Relaxed structures from a DFT study of these cases:
- an O vacancy near the interface of amorphous SiO2 on amorphous InGaZnO4
- an O vacancy with 2 N in place of 2 O beside it near the interface of amorphous SiO2 on amorphous InGaZnO4

They can include metastable forms and reference structures, such as a clean host or a free molecule. Learned potentials proposed many of the starting structures, and made any amorphous part.

A periodic cell (Ga20In20N2O147Si35Zn20), relaxed in r2SCAN:
244
Lattice="11 0 0 0 11 0 0 0 26.3236" pbc="T T T"
O 6.88 4.543 0.013
Si 9.322 10.073 0.096
O 4.76 10.302 0.058
O 7.628 9.966 0.18
O 9.772 0.549 0.401
O 6.723 1.891 0.417
O 1.557 7.485 0.528
Zn 8.853 2.144 0.589
O 4.638 3.756 0.574
Zn 0.464 5.786 0.568
Ga 6.285 0.154 0.744
O 2.162 2.518 0.723
O 2.122 10.438 0.837
In 5.402 5.8 0.944
O 9.562 6.041 0.971
O 6.649 7.467 1.147
O 10.009 9.047 1.178
In 8.641 7.568 1.898
Ga 0.93 8.722 1.919
Zn 3.011 3.879 1.992
O 9.059 3.267 2.134
In 1.934 1.019 2.208
O 1.088 4.753 2.185
O 6.062 10.783 2.509
O 4.306 5.415 2.7
Zn 4.635 9.38 2.733
Ga 10.7 3.633 2.833
O 2.725 8.461 2.854
O 10.966 7.489 3.096
O 5.991 2.851 3.165
O 0.735 10.234 3.18
O 0.447 2.022 3.284
O 3.152 2.51 3.442
Zn 7.86 2.548 3.43
O 3.535 10.928 3.375
O 8.152 8.544 3.654
Ga 5.57 4.519 3.805
Zn 3.679 6.999 3.781
Zn 7.477 10.318 3.829
O 7.026 5.645 3.905
Zn 0.827 5.924 3.898
In 5.063 1.214 4.059
O 8.554 0.901 4.168
Ga 2.263 9.847 4.177
O 5.144 8.237 4.298
O 10.346 4.58 4.441
In 10.633 0.627 4.621
In 9.959 8.206 4.788
Zn 6.864 7.424 4.864
O 2.417 6.169 4.978
Ga 2.546 2.172 5.177
O 6.273 10.908 5.302
O 1.702 0.531 5.437
In 8.4 4.937 5.389
O 4.79 4.582 5.461
O 7.293 3.167 5.577
O 2.622 9.034 5.744
O 8.624 6.945 5.843
O 10.068 9.973 5.758
O 4.211 1.787 5.96
Zn 5.114 9.366 5.982
O 1.803 3.592 6.088
O 0.234 7.136 6.131
O 10.118 1.896 6.25
Zn 10.872 3.693 6.229
In 7.947 1.224 6.321
Ga 3.133 4.93 6.274
Ga 1.967 7.528 6.567
Ga 5.633 3.528 6.796
O 6.245 7.976 6.948
O 9.52 4.781 7.269
In 2.103 10.498 7.322
O 3.21 6.429 7.432
Ga 10.029 6.641 7.472
O 6.176 1.874 7.605
O 4.282 10.123 7.585
O 6.585 4.912 7.728
Zn 9.937 9.927 7.692
Ga 4.599 0.933 7.773
O 3.919 3.92 7.771
O 7.941 10.651 7.863
Zn 5.296 6.524 8.003
Ga 7.485 8.806 8.033
Zn 10.518 1.73 8.241
O 9.231 8.155 8.239
O 1.688 8.608 8.257
O 2.844 1.261 8.435
O 8.623 2.218 8.395
O 0.353 10.995 8.377
Ga 2.562 3.082 8.651
Ga 7.946 3.961 8.65
O 0.433 6.169 8.732
O 0.705 3.258 8.837
Ga 7.104 1.226 9.271
In 2.339 6.966 9.484
Ga 10.828 4.712 9.64
O 4.516 7.474 9.554
O 5.238 0.567 9.667
O 8.949 5.017 9.848
O 6.949 8.788 9.809
In 4.883 9.488 9.862
O 6.848 3.077 9.975
Zn 0.941 9.596 10.005
O 3.36 3.067 10.4
O 2.916 10.037 10.726
Zn 5.217 3.687 10.829
O 3.299 5.675 10.83
Ga 7.977 6.279 10.772
O 10.397 10.425 10.811
O 7.765 0.544 10.867
In 3.101 1.058 10.879
O 6.32 5.692 11.063
In 8.491 9.586 11.07
O 1.379 7.999 11.169
O 0.492 4.928 11.342
Ga 4.765 6.636 11.446
O 9.055 7.519 11.423
O 9.672 2.581 11.476
Zn 2.288 4.211 11.596
Ga 10.582 0.982 11.807
O 1.286 1.677 11.877
In 7.689 2.36 11.93
O 4.806 8.449 12.063
In 0.196 6.846 12.467
N 5.751 2.805 12.553
Zn 10.283 4.017 12.668
In 2.713 8.937 12.747
O 3.593 1.087 12.94
O 7.673 9.375 13.02
O 4.516 5.727 13.249
O 9.934 0.1 13.372
O 5.957 0.122 13.53
Si 5.063 1.491 13.529
O 2.409 4.183 13.542
N 9.719 5.691 13.531
O 2.138 6.911 13.537
Zn 8.595 7.604 13.546
O 10.409 8.452 13.629
Ga 5.839 9.096 13.551
O 1.387 10.226 13.729
In 1.88 2.026 13.949
Zn 7.924 0.105 13.957
Si 3.043 5.642 13.986
O 8.218 2.039 14.124
O 10.834 2.735 14.08
Si 10.843 9.927 14.095
In 5.597 4.083 14.265
O 6.684 7.558 14.387
O 4.14 9.176 14.503
O 4.839 2.25 14.927
Si 9.508 2.55 15.008
Si 9.666 5.472 15.222
O 9.103 3.996 15.611
O 6.456 5.179 15.642
O 3.395 5.622 15.572
Si 7.007 6.665 15.716
O 10.383 10.038 15.669
O 8.647 6.625 15.803
O 2 2.045 15.946
O 0.071 5.632 16.042
Si 4.063 9.69 16.058
O 9.822 1.545 16.235
O 5.436 10.524 16.262
O 2.767 10.573 16.391
O 7.924 10.808 16.425
Si 9.547 0.01 16.642
O 6.486 7.402 17.046
Si 2.442 1.022 17.079
O 4.426 3.77 17.091
Si 3.524 5.095 17.099
O 4.105 8.489 17.128
Si 6.529 0.173 17.234
O 6.304 1.768 17.392
Si 0.533 5.484 17.578
O 2.027 4.852 17.669
Si 4.953 2.509 17.939
Si 5.132 7.517 17.909
O 3.758 1.428 17.959
O 4.322 6.132 18.057
O 1.271 0.876 18.19
O 0.579 6.98 18.22
O 9.919 10.737 18.179
O 10.51 4.572 18.455
O 6.479 10.521 18.719
Si 10.922 0.699 19.029
O 10.087 2.069 19.247
O 5.664 8.093 19.338
O 5.332 3.045 19.429
O 2.588 8.137 19.565
Si 10.311 3.587 19.723
Si 1.151 7.388 19.664
Si 5.842 9.618 19.899
O 4.319 9.997 20.332
O 3.109 3.992 20.439
O 0.149 8.402 20.436
O 0.264 0.04 20.456
O 1.362 6.053 20.539
O 0.63 3.555 20.646
Si 4.69 3.828 20.674
O 9.081 4.086 20.678
Si 3.314 8.836 20.843
O 5.254 5.341 20.854
Si 1.762 4.592 21.072
Si 0.585 9.712 21.302
O 6.703 9.775 21.25
O 4.035 7.658 21.714
O 2.153 9.566 21.697
O 4.951 2.999 22.037
Si 4.997 6.402 22.05
Si 8.81 3.944 22.267
O 6.462 6.951 22.41
O 7.533 3.003 22.535
O 1.898 4.731 22.674
O 10.799 9.787 22.691
O 8.879 8.016 22.842
Si 6.732 10.35 22.785
O 6.053 0.816 22.89
Si 6.098 2.416 23.008
O 10.155 3.412 22.989
O 8.519 5.387 23.009
O 8.313 10.585 23.105
Si 7.831 6.859 23.217
O 4.352 5.567 23.312
Si 9.416 9.451 23.406
O 6.067 9.342 23.837
Si 2.903 5.063 23.882
O 5.774 2.884 24.53
Si 10.565 3.428 24.563
O 2.353 6.347 24.726
O 0.736 2.343 24.815
O 2.96 3.697 24.772
O 7.557 6.898 24.827
O 9.691 9.396 24.99
O 2.989 0.921 25.134
O 2.831 9.088 25.09
O 10.902 4.917 25.162
O 9.127 3.159 25.309
Si 2.244 2.372 25.429
In 8.701 5.253 25.634
In 6.183 8.446 25.643
Si 2.752 7.573 25.714
Si 3.158 10.477 25.908
Si 5.946 3.209 26.105
O 4.305 7.273 26.19

A periodic cell (Ga20In20N2O147Si35Zn20, charge +1, net moment 1 μB), relaxed in r2SCAN:
244
Lattice="11 0 0 0 11 0 0 0 26.3236" pbc="T T T"
O 6.883 4.543 0.031
Si 9.333 10.074 0.093
O 4.753 10.295 0.085
O 7.638 9.967 0.183
O 9.791 0.542 0.431
O 6.731 1.89 0.44
Zn 8.869 2.137 0.545
O 1.56 7.478 0.536
O 4.644 3.748 0.594
Zn 0.463 5.787 0.564
Ga 6.289 0.147 0.75
O 2.15 2.513 0.736
O 2.11 10.422 0.852
In 5.402 5.8 0.951
O 9.562 6.038 0.979
O 6.638 7.476 1.155
O 10.017 9.037 1.17
In 8.634 7.574 1.883
Ga 0.927 8.727 1.909
Zn 3.019 3.87 1.99
O 9.092 3.268 2.096
In 1.922 1.012 2.215
O 1.096 4.753 2.191
O 6.057 10.79 2.521
O 4.308 5.413 2.715
Zn 4.628 9.382 2.726
Ga 10.717 3.629 2.83
O 2.724 8.457 2.863
O 10.97 7.494 3.102
O 6.002 2.853 3.205
O 0.721 10.23 3.196
O 0.461 2.028 3.323
Zn 7.861 2.513 3.315
O 3.522 10.927 3.387
O 3.159 2.513 3.458
O 8.147 8.545 3.65
Ga 5.565 4.523 3.824
Zn 3.678 6.997 3.785
Zn 7.474 10.32 3.833
O 7.025 5.644 3.902
Zn 0.835 5.928 3.88
In 5.05 1.213 4.067
O 8.537 0.925 4.16
Ga 2.255 9.834 4.178
O 5.141 8.243 4.307
O 10.355 4.569 4.449
In 10.613 0.627 4.633
In 9.953 8.212 4.779
Zn 6.864 7.425 4.853
O 2.408 6.169 4.993
Ga 2.523 2.165 5.178
O 6.275 10.919 5.319
In 8.412 4.925 5.353
O 1.672 0.53 5.458
O 4.791 4.598 5.487
O 7.264 3.204 5.669
O 8.624 6.932 5.842
O 2.621 9.038 5.755
O 9.986 9.984 5.758
O 4.185 1.768 5.971
Zn 5.106 9.37 5.986
O 1.795 3.578 6.125
O 0.222 7.163 6.141
Zn 10.858 3.683 6.239
In 7.909 1.233 6.31
O 10.074 1.895 6.275
Ga 3.126 4.925 6.281
Ga 1.962 7.524 6.561
Ga 5.644 3.555 6.827
O 6.239 7.987 6.96
O 9.488 4.779 7.289
In 2.09 10.495 7.326
O 3.203 6.428 7.442
Ga 10 6.65 7.458
O 6.153 1.885 7.645
O 4.282 10.127 7.604
Zn 9.921 9.928 7.689
Ga 4.577 0.945 7.759
O 3.91 3.918 7.788
O 6.543 4.925 7.83
O 7.906 10.679 7.904
Zn 5.28 6.547 7.996
Ga 7.469 8.821 8.049
O 9.211 8.163 8.246
Zn 10.489 1.724 8.253
O 1.687 8.609 8.27
O 0.334 10.993 8.38
O 2.826 1.253 8.452
O 8.599 2.234 8.454
Ga 2.535 3.076 8.632
Ga 7.962 3.983 8.641
O 0.413 6.172 8.727
O 0.685 3.251 8.845
Ga 7.088 1.198 9.274
In 2.329 6.944 9.474
Ga 10.818 4.714 9.636
O 4.501 7.489 9.559
O 5.213 0.576 9.699
O 6.932 8.786 9.829
In 4.864 9.502 9.845
O 8.939 5.005 9.884
O 6.819 3.072 10.04
Zn 0.931 9.57 9.994
O 3.356 3.058 10.394
Zn 5.171 3.806 10.703
O 2.902 10.029 10.742
In 3.096 1.048 10.84
O 3.353 5.628 10.785
Ga 7.969 6.292 10.765
O 10.387 10.397 10.809
O 7.753 0.547 10.89
O 6.314 5.699 11.088
In 8.475 9.582 11.085
O 1.397 7.976 11.167
O 0.506 4.935 11.331
Ga 4.761 6.676 11.405
O 9.046 7.522 11.433
O 9.705 2.581 11.461
Zn 2.291 4.208 11.584
Ga 10.582 0.962 11.781
O 1.285 1.655 11.857
In 7.732 2.37 11.919
O 4.804 8.456 12.069
N 5.74 2.834 12.517
In 0.194 6.847 12.459
Zn 10.304 4.022 12.658
In 2.707 8.944 12.749
O 3.593 1.099 12.932
O 7.673 9.365 13.05
O 4.495 5.759 13.223
O 9.932 0.109 13.364
Si 5.077 1.46 13.444
O 5.965 0.118 13.491
O 2.415 4.172 13.526
N 9.727 5.688 13.526
O 2.127 6.909 13.549
Zn 8.611 7.603 13.559
O 10.424 8.461 13.616
Ga 5.84 9.065 13.559
O 1.389 10.255 13.73
In 1.831 1.989 13.916
Zn 7.932 0.1 13.976
Si 3.023 5.634 13.983
O 8.211 2.056 14.087
O 10.83 2.742 14.083
Si 10.844 9.936 14.091
In 5.624 4.242 14.188
O 6.679 7.536 14.4
O 4.141 9.177 14.502
O 5.024 2.356 14.793
Si 9.493 2.56 14.996
Si 9.688 5.472 15.219
O 9.098 4.004 15.601
O 3.443 5.58 15.552
O 6.51 5.175 15.652
Si 7.044 6.674 15.739
O 10.377 10.041 15.66
O 8.683 6.645 15.793
O 2.172 2.026 15.883
O 0.093 5.613 16.035
Si 4.067 9.672 16.067
O 9.801 1.544 16.211
O 5.42 10.551 16.236
O 2.761 10.531 16.427
O 7.914 10.803 16.4
Si 9.537 0.009 16.634
Si 2.467 1.007 17.073
O 4.438 3.726 17.076
Si 3.549 5.064 17.091
O 6.529 7.39 17.075
O 4.151 8.465 17.121
Si 6.523 0.159 17.231
O 6.298 1.754 17.397
O 2.048 4.835 17.647
Si 0.552 5.471 17.576
Si 5.161 7.493 17.924
O 3.765 1.404 17.983
Si 4.958 2.493 17.972
O 4.358 6.1 18.038
O 1.231 0.937 18.11
O 0.601 6.966 18.211
O 9.909 10.745 18.169
O 10.528 4.558 18.447
O 6.474 10.483 18.699
Si 10.921 0.713 19.007
O 10.074 2.069 19.251
O 5.336 3.045 19.448
O 5.673 8.068 19.356
O 2.601 8.111 19.568
Si 10.315 3.586 19.727
Si 1.155 7.377 19.663
Si 5.844 9.602 19.905
O 4.318 9.981 20.323
O 0.318 0.039 20.408
O 3.113 3.999 20.436
O 0.153 8.403 20.416
O 1.346 6.041 20.543
O 0.638 3.54 20.643
Si 4.691 3.833 20.692
O 9.087 4.099 20.676
Si 3.317 8.822 20.848
O 5.261 5.343 20.867
Si 1.762 4.585 21.078
Si 0.592 9.715 21.28
O 6.703 9.781 21.252
O 4.038 7.654 21.728
O 2.152 9.553 21.695
O 4.945 3.006 22.055
Si 5.003 6.4 22.067
Si 8.812 3.953 22.265
O 6.465 6.956 22.425
O 7.531 3.014 22.532
O 1.906 4.719 22.678
O 10.785 9.816 22.654
O 8.884 8.026 22.848
Si 6.727 10.356 22.789
O 6.05 0.823 22.891
Si 6.101 2.421 23.016
O 10.162 3.419 22.979
O 8.526 5.394 23.014
O 8.306 10.593 23.112
Si 7.84 6.866 23.224
O 4.356 5.563 23.326
Si 9.419 9.467 23.397
O 6.057 9.352 23.842
Si 2.907 5.055 23.89
O 5.786 2.881 24.544
Si 10.567 3.431 24.552
O 2.35 6.34 24.73
O 0.732 2.343 24.819
O 2.96 3.692 24.787
O 7.567 6.905 24.836
O 9.713 9.422 24.98
O 2.83 9.082 25.1
O 2.982 0.914 25.156
O 10.899 4.915 25.166
O 9.119 3.16 25.282
Si 2.238 2.367 25.439
In 8.702 5.252 25.636
In 6.179 8.443 25.64
Si 2.753 7.564 25.717
Si 3.152 10.468 25.922
Si 5.952 3.207 26.118
O 4.306 7.265 26.192

A periodic cell (Ga20In20N2O147Si35Zn20, charge +1, net moment 1 μB), relaxed in r2SCAN:
244
Lattice="11 0 0 0 11 0 0 0 26.3236" pbc="T T T"
O 6.873 4.541 0.059
Si 9.323 10.068 0.107
O 4.751 10.301 0.074
O 7.628 9.957 0.191
O 9.771 0.535 0.465
O 6.722 1.893 0.45
O 1.549 7.473 0.548
Zn 8.88 2.149 0.569
O 4.625 3.748 0.59
Zn 0.444 5.78 0.595
O 2.139 2.518 0.738
Ga 6.286 0.148 0.753
O 2.114 10.421 0.858
In 5.382 5.799 0.963
O 9.542 6.045 0.991
O 6.606 7.485 1.178
O 10.005 9.023 1.18
In 8.604 7.575 1.896
Ga 0.928 8.71 1.93
Zn 3.027 3.86 2.007
O 9.12 3.281 2.124
In 1.926 1.005 2.218
O 1.103 4.756 2.228
O 6.062 10.781 2.524
Zn 4.637 9.367 2.743
O 4.335 5.4 2.753
Ga 10.735 3.631 2.888
O 2.732 8.436 2.885
O 10.999 7.469 3.131
O 6.018 2.855 3.232
O 0.728 10.215 3.199
O 0.481 2.023 3.348
Zn 7.877 2.53 3.329
O 3.524 10.916 3.388
O 3.161 2.507 3.474
O 8.166 8.536 3.679
Zn 3.692 6.986 3.819
Zn 7.491 10.316 3.833
Ga 5.609 4.528 3.862
Zn 0.873 5.918 3.929
O 7.069 5.646 3.958
In 5.056 1.203 4.068
O 8.55 0.929 4.157
Ga 2.26 9.825 4.193
O 5.155 8.235 4.321
O 10.405 4.551 4.537
In 10.619 0.625 4.643
In 9.986 8.192 4.8
Zn 6.889 7.426 4.887
O 2.447 6.135 5.055
Ga 2.525 2.133 5.191
O 6.293 10.914 5.311
In 8.464 4.944 5.431
O 1.665 0.499 5.461
O 4.844 4.573 5.535
O 7.315 3.232 5.693
O 2.633 9.018 5.77
O 10.004 9.975 5.751
O 8.674 6.942 5.9
O 4.172 1.698 5.962
Zn 5.128 9.375 5.986
O 1.846 3.533 6.223
O 0.264 7.177 6.202
In 7.927 1.246 6.294
O 10.084 1.886 6.303
Ga 3.19 4.89 6.332
Zn 10.885 3.668 6.362
Ga 2.015 7.5 6.613
Ga 5.733 3.585 6.89
O 6.286 7.989 6.938
In 2.1 10.464 7.333
O 9.515 4.827 7.435
O 3.285 6.406 7.488
Ga 10.058 6.691 7.542
O 6.173 1.87 7.615
O 4.323 10.097 7.623
Ga 4.586 0.933 7.747
Zn 9.932 9.959 7.674
O 3.965 3.861 7.843
O 6.605 4.964 7.881
O 7.946 10.705 7.86
Zn 5.383 6.57 8.032
Ga 7.505 8.838 8.026
Zn 10.45 1.682 8.309
O 9.254 8.21 8.295
O 1.801 8.57 8.323
O 2.819 1.199 8.403
O 0.351 10.969 8.417
O 8.606 2.286 8.502
Ga 2.487 3.008 8.543
O 0.65 3.241 8.782
Ga 8.028 4.07 8.78
O 0.51 6.173 8.781
Ga 7.105 1.199 9.231
In 2.497 6.854 9.515
O 4.625 7.448 9.647
O 5.208 0.616 9.687
Ga 10.871 4.704 9.657
O 6.905 8.897 9.762
In 4.867 9.521 9.842
O 6.782 3.144 10.004
Zn 0.976 9.464 9.98
O 9.042 4.931 10.146
O 3.198 2.972 10.342
Zn 5.032 3.725 10.493
O 3.803 5.401 10.728
O 7.799 0.518 10.822
O 2.917 9.996 10.772
In 3.051 1.009 10.874
O 10.433 10.234 10.853
In 8.474 9.489 11.002
O 1.528 7.865 11.168
O 0.679 4.926 11.318
O 9.762 2.444 11.45
Ga 4.998 6.655 11.52
Zn 2.474 4.25 11.622
O 9.15 7.54 11.621
Ga 8.447 5.858 11.71
Ga 10.584 0.809 11.796
In 7.755 2.351 11.818
O 1.257 1.549 11.934
O 6.622 5.704 11.901
O 4.839 8.473 12.092
N 5.734 2.783 12.357
In 0.182 6.862 12.44
Zn 10.609 3.801 12.575
In 2.725 8.882 12.782
O 3.604 1.132 12.959
O 7.615 9.466 12.962
N 9.68 5.444 13.289
O 4.384 5.891 13.272
O 9.951 0.016 13.412
Si 5.087 1.547 13.44
O 5.941 0.183 13.584
O 2.395 4.171 13.554
O 2.018 6.892 13.613
Ga 5.781 9.203 13.576
In 5.819 4.431 13.735
Zn 8.594 7.983 13.747
O 10.496 8.379 13.811
O 1.418 10.212 13.787
Zn 7.934 0.14 13.929
In 1.852 1.91 13.961
O 8.24 2.053 13.992
Si 2.959 5.642 14.055
O 10.87 2.703 14.163
Si 10.889 9.9 14.189
O 4.07 9.224 14.506
O 6.627 7.838 14.581
O 5.109 2.612 14.655
Si 9.464 2.544 14.969
Si 9.612 5.41 15.036
O 6.445 5.249 15.406
O 8.999 3.995 15.516
O 8.648 6.673 15.486
O 3.344 5.641 15.616
Si 6.99 6.706 15.685
O 10.391 10.065 15.741
O 2.213 1.891 15.912
O 10.989 5.58 15.915
Si 4.051 9.626 16.098
O 9.709 1.562 16.222
O 5.356 10.576 16.243
O 7.872 10.784 16.395
O 2.731 10.398 16.593
Si 9.484 0.026 16.664
O 4.29 8.359 17.047
Si 2.452 0.916 17.147
O 4.346 3.688 17.094
Si 3.483 5.04 17.109
Si 6.482 0.154 17.228
O 6.621 7.146 17.181
O 6.253 1.748 17.395
Si 0.464 5.458 17.479
O 1.951 4.812 17.61
Si 5.21 7.382 17.945
O 3.742 1.355 18.048
Si 4.91 2.474 17.985
O 1.185 0.912 18.149
O 4.309 6.048 18.085
O 0.534 6.957 18.117
O 9.829 10.778 18.206
O 10.438 4.569 18.381
O 6.457 10.455 18.685
Si 10.862 0.728 19.039
O 10.033 2.097 19.254
O 5.689 8.029 19.358
O 5.31 3.033 19.453
O 2.555 8.111 19.473
Si 1.104 7.382 19.567
Si 10.273 3.624 19.695
Si 5.825 9.573 19.89
O 0.107 8.418 20.318
O 4.289 9.943 20.265
O 0.235 0.054 20.446
O 3.099 4.033 20.443
O 1.308 6.068 20.479
O 0.612 3.583 20.587
Si 4.675 3.829 20.696
O 9.067 4.137 20.674
Si 3.272 8.789 20.77
O 5.281 5.325 20.868
Si 1.732 4.625 21.045
Si 0.545 9.689 21.244
O 6.661 9.778 21.248
O 2.113 9.521 21.623
O 3.988 7.617 21.653
Si 4.971 6.394 22.045
O 4.92 2.997 22.06
Si 8.787 3.962 22.262
O 6.416 6.971 22.441
O 7.515 3.008 22.515
O 10.774 9.735 22.642
O 1.851 4.765 22.651
Si 6.714 10.353 22.785
O 6.043 0.822 22.9
O 8.844 8.009 22.872
Si 6.087 2.421 23.016
O 10.14 3.436 22.981
O 8.474 5.389 23.028
O 8.301 10.582 23.085
Si 7.789 6.86 23.241
O 4.31 5.564 23.3
Si 9.402 9.449 23.399
O 6.056 9.354 23.849
Si 2.86 5.066 23.869
O 5.785 2.891 24.547
Si 10.543 3.432 24.557
O 2.323 6.346 24.729
O 0.704 2.34 24.827
O 2.919 3.697 24.762
O 7.522 6.894 24.854
O 9.701 9.438 24.983
O 2.82 9.082 25.106
O 2.963 0.918 25.156
O 10.878 4.912 25.185
O 9.097 3.157 25.291
Si 2.215 2.371 25.438
In 8.684 5.254 25.647
Si 2.734 7.563 25.72
In 6.153 8.447 25.651
Si 3.146 10.471 25.922
Si 5.943 3.208 26.125
O 4.287 7.257 26.194

A periodic cell (Ga20In20N2O147Si35Zn20, charge +2), relaxed in r2SCAN:
244
Lattice="11 0 0 0 11 0 0 0 26.3236" pbc="T T T"
O 6.885 4.551 0.035
Si 9.341 10.089 0.096
O 4.744 10.297 0.105
O 7.645 9.97 0.184
O 6.731 1.904 0.425
O 9.785 0.548 0.499
Zn 8.884 2.161 0.538
O 1.567 7.466 0.538
O 4.641 3.753 0.581
Zn 0.446 5.788 0.599
Ga 6.296 0.158 0.731
O 2.138 2.516 0.738
O 2.094 10.409 0.84
In 5.407 5.808 0.945
O 9.543 6.036 1.008
O 6.625 7.5 1.178
O 10.028 9.026 1.151
In 8.625 7.6 1.884
Ga 0.94 8.733 1.894
Zn 3.035 3.87 1.974
O 9.148 3.235 2.142
In 1.893 1 2.201
O 1.101 4.75 2.236
O 6.069 10.817 2.512
O 4.347 5.409 2.733
Zn 4.625 9.399 2.688
Ga 10.751 3.618 2.907
O 2.739 8.458 2.863
O 0.014 7.481 3.111
O 0.739 10.25 3.171
Zn 7.91 2.443 3.313
O 6.071 2.864 3.265
O 0.531 2.042 3.43
O 3.509 10.945 3.362
O 3.198 2.561 3.476
O 8.197 8.566 3.688
Ga 5.601 4.536 3.848
Zn 3.705 7.006 3.774
Zn 7.439 10.312 3.85
Zn 0.865 5.921 3.917
In 5.037 1.229 4.028
O 7.067 5.641 3.953
O 8.567 0.877 4.232
Ga 2.256 9.832 4.171
O 5.166 8.262 4.275
O 10.415 4.512 4.575
In 10.642 0.621 4.697
Zn 6.886 7.434 4.85
In 10.007 8.17 4.798
O 2.462 6.145 5.013
Ga 2.534 2.19 5.168
O 6.223 10.946 5.306
In 8.468 4.931 5.387
O 1.729 0.552 5.462
O 4.845 4.628 5.543
O 2.657 9.022 5.747
O 7.295 3.237 5.787
O 10.478 9.863 5.794
O 8.66 6.94 5.877
O 4.226 1.848 5.957
Zn 5.088 9.377 5.96
O 0.26 7.037 6.169
O 1.86 3.541 6.314
Ga 3.18 4.935 6.306
In 7.875 1.236 6.353
O 10.045 1.852 6.378
Zn 10.842 3.636 6.44
Ga 1.982 7.511 6.566
Ga 5.691 3.543 6.838
O 6.26 7.979 6.895
In 2.017 10.461 7.294
O 9.4 4.814 7.444
O 3.26 6.42 7.469
Ga 10.037 6.647 7.531
O 4.302 10.124 7.622
O 8.095 10.56 7.614
Ga 4.516 0.954 7.68
O 6.121 1.855 7.708
Zn 9.977 9.877 7.66
O 3.952 3.861 7.901
O 6.425 4.898 8.049
Zn 5.317 6.632 7.963
Ga 7.52 8.812 7.961
O 2.761 1.214 8.329
O 9.243 8.137 8.305
O 1.729 8.566 8.268
Zn 10.31 1.616 8.386
Ga 2.349 3.006 8.433
O 0.33 10.961 8.481
O 8.479 2.286 8.62
O 0.515 3.222 8.734
Ga 7.977 4.094 8.807
O 0.478 6.123 8.771
Ga 6.867 1.44 9.455
In 2.411 6.89 9.478
O 4.585 7.528 9.59
Ga 10.837 4.681 9.69
O 6.874 9.004 9.685
O 5.06 0.691 9.777
Zn 4.856 4.02 9.764
In 4.823 9.587 9.813
Zn 0.924 9.533 9.981
O 3.086 3.04 10.249
O 6.613 3.23 10.202
O 9.003 4.934 10.16
O 3.743 5.484 10.626
In 3.033 1.079 10.797
O 2.851 10.051 10.768
O 10.322 10.264 10.831
O 7.661 0.6 10.917
In 8.381 9.538 11
O 1.483 7.914 11.143
O 0.679 4.94 11.317
Ga 4.949 6.761 11.385
O 9.75 2.492 11.494
Zn 2.52 4.269 11.62
O 9.124 7.581 11.625
Ga 8.453 5.892 11.692
Ga 10.517 0.823 11.769
O 1.222 1.484 11.909
O 6.601 5.855 11.851
In 7.769 2.415 11.97
O 4.829 8.564 12.034
In 0.173 6.878 12.42
Zn 10.703 3.812 12.632
In 2.708 8.93 12.748
N 5.798 2.855 12.762
O 3.581 1.169 12.944
O 7.604 9.463 12.993
O 4.307 6.095 13.169
N 9.673 5.447 13.276
O 9.948 0.021 13.415
Si 5.052 1.44 13.458
O 2.381 4.313 13.514
O 5.913 0.122 13.608
In 5.828 4.799 13.598
O 1.968 7.024 13.64
Ga 5.762 9.152 13.572
Zn 8.599 7.969 13.722
O 10.501 8.39 13.802
O 1.4 10.27 13.845
Zn 7.929 0.101 14.017
In 1.706 1.557 13.969
Si 2.922 5.76 14.022
O 8.275 1.996 14.06
O 10.897 2.677 14.199
Si 10.855 9.902 14.206
O 5.476 2.662 14.448
O 4.048 9.222 14.498
O 6.599 7.782 14.562
Si 9.488 2.537 15.013
Si 9.626 5.419 15.029
O 6.464 5.237 15.402
O 9.024 4.002 15.514
O 8.659 6.686 15.473
O 3.417 5.712 15.558
Si 7.01 6.7 15.702
O 2.36 1.813 15.824
O 10.364 10.062 15.753
O 0.004 5.602 15.892
Si 4.051 9.598 16.103
O 5.35 10.567 16.232
O 9.736 1.564 16.27
O 7.868 10.795 16.389
O 2.739 10.356 16.64
Si 9.479 0.028 16.696
O 4.355 3.674 16.983
Si 3.52 5.052 17.037
O 4.324 8.326 17.027
Si 2.477 0.902 17.133
Si 6.468 0.156 17.225
O 6.659 7.143 17.195
O 6.236 1.751 17.352
O 1.988 4.825 17.527
Si 0.494 5.467 17.454
Si 4.904 2.501 17.946
Si 5.237 7.365 17.951
O 1.16 0.954 18.062
O 3.738 1.38 18.051
O 4.356 6.013 18.054
O 0.564 6.959 18.102
O 9.83 10.774 18.23
O 10.484 4.562 18.356
O 6.451 10.463 18.68
Si 10.883 0.746 19.022
O 10.044 2.106 19.25
O 5.312 3.1 19.39
O 5.701 8.028 19.356
O 2.577 8.09 19.477
Si 1.112 7.386 19.561
Si 10.302 3.633 19.684
Si 5.828 9.575 19.891
O 0.12 8.444 20.289
O 4.29 9.938 20.257
O 0.323 0.077 20.408
O 3.121 4.09 20.417
O 1.28 6.074 20.484
O 0.645 3.576 20.57
Si 4.695 3.869 20.663
O 9.101 4.162 20.66
Si 3.284 8.78 20.775
O 5.32 5.353 20.858
Si 1.744 4.637 21.038
Si 0.568 9.707 21.223
O 6.664 9.783 21.246
O 2.124 9.505 21.63
O 4.006 7.62 21.663
O 4.944 3.012 22.01
Si 4.995 6.401 22.05
Si 8.81 3.986 22.246
O 7.533 3.035 22.495
O 6.431 6.993 22.458
O 1.871 4.76 22.644
O 10.77 9.784 22.602
Si 6.715 10.375 22.779
O 6.048 0.846 22.873
O 8.863 8.039 22.868
Si 6.101 2.445 22.984
O 10.159 3.456 22.971
O 8.499 5.412 23.017
O 8.3 10.608 23.078
Si 7.816 6.883 23.236
O 4.333 5.553 23.292
Si 9.413 9.486 23.38
Si 2.881 5.06 23.861
O 6.053 9.392 23.857
O 5.791 2.911 24.517
Si 10.556 3.446 24.547
O 2.346 6.34 24.719
O 0.709 2.346 24.825
O 2.931 3.692 24.76
O 7.555 6.918 24.853
O 9.729 9.492 24.963
O 2.834 9.077 25.096
O 2.97 0.916 25.16
O 10.89 4.923 25.186
O 9.105 3.173 25.275
Si 2.221 2.37 25.431
In 8.702 5.271 25.637
In 6.171 8.453 25.639
Si 2.751 7.558 25.709
Si 3.146 10.465 25.916
Si 5.952 3.219 26.096
O 4.307 7.262 26.186
